Relaxed surfaces of ScAl2B6 (P6/mmm)

Miller indices refer to the conventional cell with roughly a = 3.0 Å, c = 10.1 Å. A slab's termination, or an adsorbate's site, needn't be the most stable one. Unless it was free, the lattice is the bulk crystal's, which may come from another functional.

A (10-13) slab (10 Al, 30 B and 5 Sc atoms), relaxed in r2SCAN:
45
Lattice="3.0313 0 0 1.5156 12.7845 0 0 0 24.0259" pbc="T T F"
B 1.515 6.073 7.559
Sc 3.031 7.963 7.678
B 3.031 10.667 7.742
B 3.031 1.917 7.786
Al 1.516 12.301 7.833
Al 1.515 3.623 7.857
B 3.031 5.505 8.101
B 1.515 10.018 8.223
B 1.515 1.333 8.325
B 3.031 4.403 9.556
B 1.515 8.814 9.578
B 1.515 0.192 9.678
Sc 1.515 6.339 9.932
Al 3.031 2.049 10.014
Al 3.031 10.605 9.968
B 1.515 3.853 10.235
B 3.031 8.299 10.288
B 1.515 12.463 10.344
B 1.516 2.732 11.629
B 3.031 7.204 11.694
B 1.516 11.358 11.67
Sc 3.031 4.699 12.013
Al 1.516 8.977 11.976
Al 1.515 0.42 12.05
B 3.032 2.193 12.332
B 1.516 6.665 12.396
B 3.031 10.824 12.356
B 3.032 1.098 13.738
B 3.032 9.719 13.682
B 1.516 5.544 13.791
Al 3.032 7.349 14.012
Sc 1.516 3.058 14.094
Al 1.516 11.577 14.058
B 1.516 9.205 14.348
B 1.516 0.583 14.448
B 3.032 4.994 14.47
B 1.516 8.064 15.701
B 3.032 12.164 15.803
B 3.032 3.893 15.925
Al 1.516 5.774 16.169
B 3.032 7.481 16.24
Al 3.031 9.881 16.193
Sc 3.032 1.434 16.348
B 1.516 11.515 16.284
B 1.516 3.324 16.466

A (0001) slab (4 Al, 12 B and 2 Sc atoms), relaxed in r2SCAN with the first 9 atoms held:
18
Lattice="3.0313 0 0 -1.5156 2.6252 0 0 0 33.3726" pbc="T T F"
Sc 0 0 12.485
B 1.516 0.875 14.298
B 0 1.75 14.298
Al 0 0 15.852
B 1.516 0.875 17.521
B 0 1.75 17.521
Al 0 0 19.19
B 1.516 0.875 20.744
B 0 1.75 20.744
B 1.516 0.875 7.585
B 0 1.75 7.585
Al 0 0 9.066
B 1.516 0.875 10.722
B 0 1.75 10.722
Sc 0 0 22.56
B 1.516 0.875 24.339
B 0 1.75 24.339
Al 0 0 25.929

A (11-26) slab (20 Al, 60 B and 10 Sc atoms), relaxed in r2SCAN:
90
Lattice="5.2504 0 0 0 13.569 0 0 0 25.2034" pbc="T T F"
Sc 0 7.562 7.377
B 0.801 5.118 7.516
B 4.449 5.118 7.516
B 0.812 10.007 7.646
B 4.438 10.007 7.646
Al 0 2.971 7.682
B 0.813 0.74 7.781
B 4.437 0.74 7.781
Al 0 12.107 7.788
Al 2.625 11.074 7.956
Al 2.625 1.873 8.451
B 1.768 4.113 8.538
B 3.482 4.113 8.538
Sc 2.625 6.447 8.486
B 1.766 8.884 8.597
B 3.485 8.884 8.597
B 1.781 13.177 8.709
B 3.47 13.177 8.709
B 0.871 3.118 9.757
B 4.379 3.118 9.757
Sc 0 5.496 9.783
B 0.878 7.862 9.75
B 4.372 7.862 9.75
Al 0 10.042 9.803
Al 0 0.899 9.906
B 0.87 12.26 9.917
B 4.38 12.26 9.917
B 1.752 2.057 10.846
B 3.499 2.057 10.846
Sc 2.625 4.439 10.834
Al 2.625 9.039 10.78
B 1.754 6.823 10.898
B 3.496 6.823 10.898
Al 2.625 13.419 10.909
B 1.753 11.207 10.965
B 3.498 11.207 10.965
B 0.874 1.044 12.015
B 4.376 1.044 12.015
Sc 0 3.426 12.048
Al 0 7.984 12.005
B 0.876 5.801 12.065
B 4.374 5.801 12.065
B 0.866 10.203 12.075
B 4.384 10.203 12.075
Al 0 12.414 12.111
B 1.749 0.006 13.139
B 3.501 0.006 13.139
Al 2.625 6.962 13.093
B 1.759 9.172 13.128
B 3.491 9.172 13.128
Sc 2.625 2.381 13.155
B 1.751 4.763 13.189
B 3.5 4.763 13.189
Al 2.625 11.391 13.199
B 0.873 8.169 14.239
B 4.378 8.169 14.239
Al 0 5.957 14.295
B 0.871 12.552 14.305
B 4.379 12.552 14.305
Sc 0 1.368 14.37
B 0.873 3.75 14.357
B 4.377 3.75 14.357
Al 0 10.337 14.423
Al 2.625 4.908 15.298
B 1.755 7.115 15.287
B 3.495 7.115 15.287
Sc 2.625 0.311 15.42
B 1.754 2.689 15.446
B 3.496 2.689 15.446
Al 2.625 9.333 15.4
B 1.747 11.514 15.453
B 3.503 11.514 15.453
B 0.844 6.199 16.494
B 4.406 6.199 16.494
B 0.86 10.492 16.606
B 4.391 10.492 16.606
B 0.857 1.694 16.665
B 4.393 1.694 16.665
Sc 0 12.929 16.717
Al 0 3.934 16.752
Al 0 8.302 17.247
B 1.812 5.066 17.423
B 3.438 5.066 17.423
Al 2.625 7.269 17.416
Al 2.625 2.835 17.521
B 1.813 9.369 17.557
B 3.437 9.369 17.557
B 1.824 0.689 17.688
B 3.426 0.689 17.688
Sc 2.625 11.813 17.827

A (11-22) slab (16 Al, 48 B and 8 Sc atoms), relaxed in r2SCAN:
72
Lattice="5.2504 0 0 0 10.517 0 0 0 26.9999" pbc="T T F"
Al 0 6.172 7.634
B 1.82 7.313 7.982
B 3.431 7.313 7.982
Al 2.625 5.166 8.052
Sc 0 9.402 8.185
Al 0 1.956 8.545
B 0.808 4.187 8.506
B 4.442 4.187 8.506
B 1.803 0.698 8.771
B 3.448 0.698 8.771
B 0.859 7.338 9.423
B 4.392 7.338 9.423
Sc 2.625 8.996 9.689
B 1.779 3.893 9.922
B 3.472 3.893 9.922
B 0.871 0.259 10.182
B 4.379 0.259 10.182
Al 0 5.395 10.41
Al 2.625 1.859 10.516
B 1.754 6.952 10.879
B 3.496 6.952 10.879
B 0.872 3.449 11.343
B 4.378 3.449 11.343
Sc 0 8.707 11.272
B 1.758 10.453 11.689
B 3.492 10.453 11.689
Al 2.625 5.039 11.797
Al 0 1.466 12.131
B 0.875 6.554 12.338
B 4.376 6.554 12.338
B 1.759 3.054 12.777
B 3.491 3.054 12.777
Sc 2.625 8.313 12.763
B 0.873 10.087 13.186
B 4.377 10.087 13.186
Al 0 4.626 13.352
Al 2.625 1.086 13.648
B 1.752 6.141 13.814
B 3.498 6.141 13.814
B 0.866 2.657 14.223
B 4.384 2.657 14.223
Sc 0 7.916 14.237
B 1.751 9.674 14.662
B 3.5 9.674 14.662
Al 2.625 4.246 14.869
Al 0 0.673 15.203
B 0.867 5.776 15.311
B 4.383 5.776 15.311
B 1.753 2.262 15.657
B 3.497 2.262 15.657
Sc 2.625 7.521 15.727
B 0.871 9.276 16.121
B 4.38 9.276 16.121
Al 0 3.853 16.483
Al 2.625 0.317 16.59
B 1.754 5.453 16.818
B 3.497 5.453 16.818
B 0.847 1.819 17.078
B 4.404 1.819 17.078
Sc 0 7.233 17.311
B 1.767 8.891 17.577
B 3.484 8.891 17.577
B 0.822 5.014 18.229
B 4.428 5.014 18.229
B 1.817 1.525 18.494
B 3.434 1.525 18.494
Al 2.625 3.755 18.455
Sc 2.625 6.826 18.815
Al 0 0.545 18.948
B 0.805 8.916 19.018
B 4.445 8.916 19.018
Al 2.625 10.057 19.366

A (0001) slab (8 Al, 24 B and 4 Sc atoms), relaxed in r2SCAN with the first 22 atoms held:
36
Lattice="3.0313 0 0 0 5.2504 0 0 0 35.0415" pbc="T T F"
B 1.516 0.875 12.342
B 0 1.75 12.342
B 0 3.5 12.342
B 1.516 4.375 12.342
Sc 0 0 14.154
Sc 1.516 2.625 14.154
B 1.516 0.875 15.967
B 0 1.75 15.967
B 0 3.5 15.967
B 1.516 4.375 15.967
Al 0 0 17.521
Al 1.516 2.625 17.521
B 1.516 0.875 19.19
B 0 1.75 19.19
B 0 3.5 19.19
B 1.516 4.375 19.19
Al 0 0 20.859
Al 1.516 2.625 20.859
B 1.516 0.875 22.413
B 0 1.75 22.413
B 0 3.5 22.413
B 1.516 4.375 22.413
Al 0 0 7.667
B 0 1.753 9.139
B 0 3.497 9.139
B 1.516 0.886 9.199
B 1.516 4.364 9.199
Al 1.516 2.625 10.697
Al 0 0 10.776
Sc 1.516 2.625 24.233
Sc 0 0 24.29
B 1.516 0.872 25.99
B 0 1.729 25.966
B 0 3.521 25.966
B 1.516 4.378 25.99
Al 1.516 2.625 27.363

A (10-12) slab (20 Al, 60 B and 10 Sc atoms), relaxed in r2SCAN:
90
Lattice="3.0313 0 0 0 22.7144 0 0 0 26.6628" pbc="T T F"
B 1.516 6.32 7.498
Sc 0 20.164 7.522
B 1.516 18.354 7.701
Al 1.516 4.188 7.92
B 0 6.342 7.918
Al 1.516 16.068 8.338
B 0 2.706 8.39
B 0 17.922 8.367
B 0 14.424 8.568
Al 0 12.118 8.989
Al 0 0.5 9.117
B 1.516 2.304 9.103
B 1.516 10.508 9.147
B 1.516 13.945 9.207
B 1.516 21.463 9.156
Sc 1.516 7.916 9.503
B 0 5.749 9.595
B 0 9.933 9.705
B 0 21.048 9.94
B 0 17.115 9.964
Sc 1.516 19.086 9.988
B 1.516 5.346 10.357
Al 0 3.56 10.481
B 1.516 1.553 10.655
B 1.516 13.053 10.727
B 1.516 16.695 10.739
Al 0 14.918 10.777
B 0 8.934 11.23
B 0 1.174 11.411
Al 1.516 10.78 11.368
Al 1.516 22.041 11.434
B 0 12.664 11.473
B 0 20.249 11.561
B 1.516 4.531 11.945
Sc 0 6.547 11.928
B 1.516 8.548 12.013
B 1.516 15.853 12.303
Sc 0 17.842 12.331
B 1.516 19.85 12.349
B 0 4.12 12.736
Al 1.516 2.305 12.84
B 0 0.409 12.953
B 0 11.786 12.953
Al 1.516 13.662 13.068
B 0 15.449 13.093
B 1.516 7.7 13.57
Al 0 9.487 13.595
B 1.516 0.026 13.71
B 1.516 11.363 13.71
Al 0 20.844 13.823
B 1.516 19.029 13.927
B 0 3.299 14.314
Sc 1.516 5.307 14.332
B 0 7.296 14.359
B 0 14.601 14.65
Sc 1.516 16.602 14.734
B 0 18.618 14.718
B 1.516 2.9 15.102
Al 0 1.108 15.229
B 1.516 10.485 15.19
Al 0 12.369 15.295
B 1.516 21.975 15.251
B 1.516 14.215 15.433
B 0 6.454 15.923
Al 1.516 8.231 15.886
B 0 10.096 15.936
B 0 21.596 16.008
Al 1.516 19.589 16.182
B 0 17.803 16.306
B 1.516 2.102 16.723
Sc 0 4.063 16.675
B 1.516 6.035 16.699
B 1.516 13.216 16.957
B 1.516 17.4 17.068
Sc 0 15.233 17.159
B 0 1.686 17.507
B 0 9.204 17.455
B 0 12.641 17.516
Al 1.516 22.649 17.546
B 0 20.845 17.56
Al 1.516 11.031 17.674
B 1.516 8.725 18.095
B 1.516 5.227 18.296
Al 0 7.081 18.325
B 1.516 20.443 18.273
B 1.516 16.807 18.745
Al 0 18.961 18.743
B 0 4.796 18.962
Sc 1.516 2.986 19.141
B 0 16.829 19.165

A (11-27) slab (20 Al, 60 B and 10 Sc atoms), relaxed in r2SCAN with the first 33 atoms held:
90
Lattice="5.2504 0 0 2.6252 14.6281 0 0 0 25.1675" pbc="T T F"
Al 5.25 2.417 10.747
B 0.875 4.586 10.831
B 4.375 4.586 10.831
Sc 5.25 6.933 11.102
B 4.375 9.28 11.373
B 6.125 9.28 11.373
Al 5.25 11.449 11.457
B 4.375 13.698 11.624
B 6.125 13.698 11.624
Al 2.625 1.318 11.791
B 1.75 3.487 11.875
B 3.5 3.487 11.875
Sc 2.625 5.834 12.146
B 1.75 8.181 12.416
B 3.5 8.181 12.416
Al 2.625 10.35 12.5
B 3.5 12.598 12.667
B 7 12.598 12.667
Al 5.25 0.218 12.834
B 0.875 2.388 12.918
B 4.375 2.388 12.918
Sc 5.25 4.735 13.189
B 4.375 7.082 13.46
B 6.125 7.082 13.46
Al 5.25 9.251 13.544
B 4.375 11.499 13.711
B 6.125 11.499 13.711
Al 5.25 13.747 13.878
B 1.75 1.288 13.961
B 3.5 1.288 13.961
Sc 2.625 3.635 14.232
B 1.75 5.982 14.503
B 3.5 5.982 14.503
B 1.827 3.578 7.735
B 3.423 3.578 7.735
Al 2.626 5.774 7.809
B 1.822 7.929 7.817
B 3.429 7.929 7.817
Sc 2.625 10.318 7.864
B 3.442 12.696 8.37
B 7.059 12.696 8.369
Al 5.25 0.134 8.526
B 0.838 2.325 8.5
B 4.411 2.325 8.5
Al 5.25 4.6 8.496
B 4.396 6.833 8.756
B 6.105 6.833 8.756
Sc 5.25 9.127 8.891
Al 5.25 13.722 8.949
B 4.393 11.505 9.216
B 6.108 11.505 9.216
B 1.767 1.23 9.545
B 3.483 1.23 9.545
Al 2.625 3.442 9.774
B 1.756 5.761 9.879
B 3.494 5.761 9.879
Sc 2.625 8.077 10.112
B 3.505 10.399 10.281
B 6.996 10.4 10.281
Al 2.625 12.564 10.475
B 0.87 0.209 10.668
B 4.38 0.209 10.668
Al 2.626 8.12 14.576
B 3.497 10.372 14.658
B 7.004 10.372 14.657
Al 2.625 12.626 14.849
B 0.875 0.167 15.042
B 4.375 0.167 15.042
Sc 5.25 2.537 15.245
B 4.378 4.873 15.559
B 6.122 4.873 15.559
B 4.398 9.316 15.736
B 6.103 9.316 15.736
B 4.392 13.678 16.098
B 6.109 13.678 16.098
Al 5.25 11.462 16.321
Sc 2.625 1.425 16.419
B 1.766 3.724 16.616
B 3.484 3.724 16.616
Al 2.625 6.03 16.563
B 1.788 8.242 16.759
B 3.462 8.242 16.759
Al 2.625 10.403 16.77
B 3.441 12.479 16.945
B 7.059 12.479 16.945
Al 5.251 7.142 17.212
Sc 5.25 0.226 17.466
B 0.817 2.523 17.509
B 4.433 2.523 17.509
Al 5.25 4.547 17.698

A (11-24) slab (16 Al, 48 B and 8 Sc atoms), relaxed in r2SCAN:
72
Lattice="5.2504 0 0 0 11.7548 0 0 0 25.8589" pbc="T T F"
B 0.761 6.023 7.526
B 4.489 6.023 7.526
Al 0 4.046 8.117
Sc 2.625 7.831 8.174
B 0.823 2.022 8.607
B 4.427 2.022 8.607
B 1.774 5.526 8.731
B 3.476 5.526 8.731
Al 0 11.643 9.013
Al 2.625 3.258 9.067
B 0.848 9.521 9.24
B 4.402 9.521 9.24
Sc 0 7.166 9.546
Al 2.625 10.695 9.608
B 1.778 1.107 9.728
B 3.472 1.107 9.728
B 0.868 4.75 10.094
B 4.382 4.75 10.094
B 1.756 8.633 10.484
B 3.495 8.633 10.484
Al 0 2.6 10.678
Sc 2.625 6.291 10.886
B 0.868 0.434 11.073
B 4.382 0.434 11.073
B 1.748 3.936 11.374
B 3.502 3.936 11.374
Al 0 9.989 11.382
B 0.875 7.846 11.819
B 4.375 7.846 11.819
Al 2.625 1.785 11.859
Sc 0 5.517 12.277
B 1.759 11.368 12.295
B 3.492 11.368 12.295
Al 2.625 9.198 12.612
B 0.875 3.163 12.725
B 4.375 3.163 12.725
B 1.75 7.057 13.134
B 3.5 7.057 13.134
Al 0 1.022 13.247
Sc 2.625 4.704 13.582
B 0.867 10.607 13.564
B 4.384 10.607 13.564
B 1.75 2.374 14.04
B 3.5 2.374 14.04
Al 0 8.436 14
Al 2.625 0.231 14.477
B 0.877 6.285 14.485
B 4.373 6.285 14.485
B 1.757 9.787 14.786
B 3.494 9.787 14.786
Sc 0 3.93 14.973
Al 2.625 7.621 15.181
B 0.87 1.588 15.374
B 4.381 1.588 15.374
B 1.757 5.471 15.765
B 3.493 5.471 15.765
B 0.847 9.113 16.131
B 4.403 9.113 16.131
Sc 2.625 3.054 16.313
Al 0 11.28 16.251
B 1.777 0.7 16.619
B 3.473 0.7 16.619
Al 0 6.963 16.792
Al 2.625 10.332 16.846
B 0.851 4.694 17.128
B 4.4 4.694 17.128
B 1.802 8.199 17.252
B 3.448 8.199 17.252
Sc 0 2.39 17.685
Al 2.625 6.175 17.742
B 1.864 4.198 18.333
B 3.386 4.198 18.333
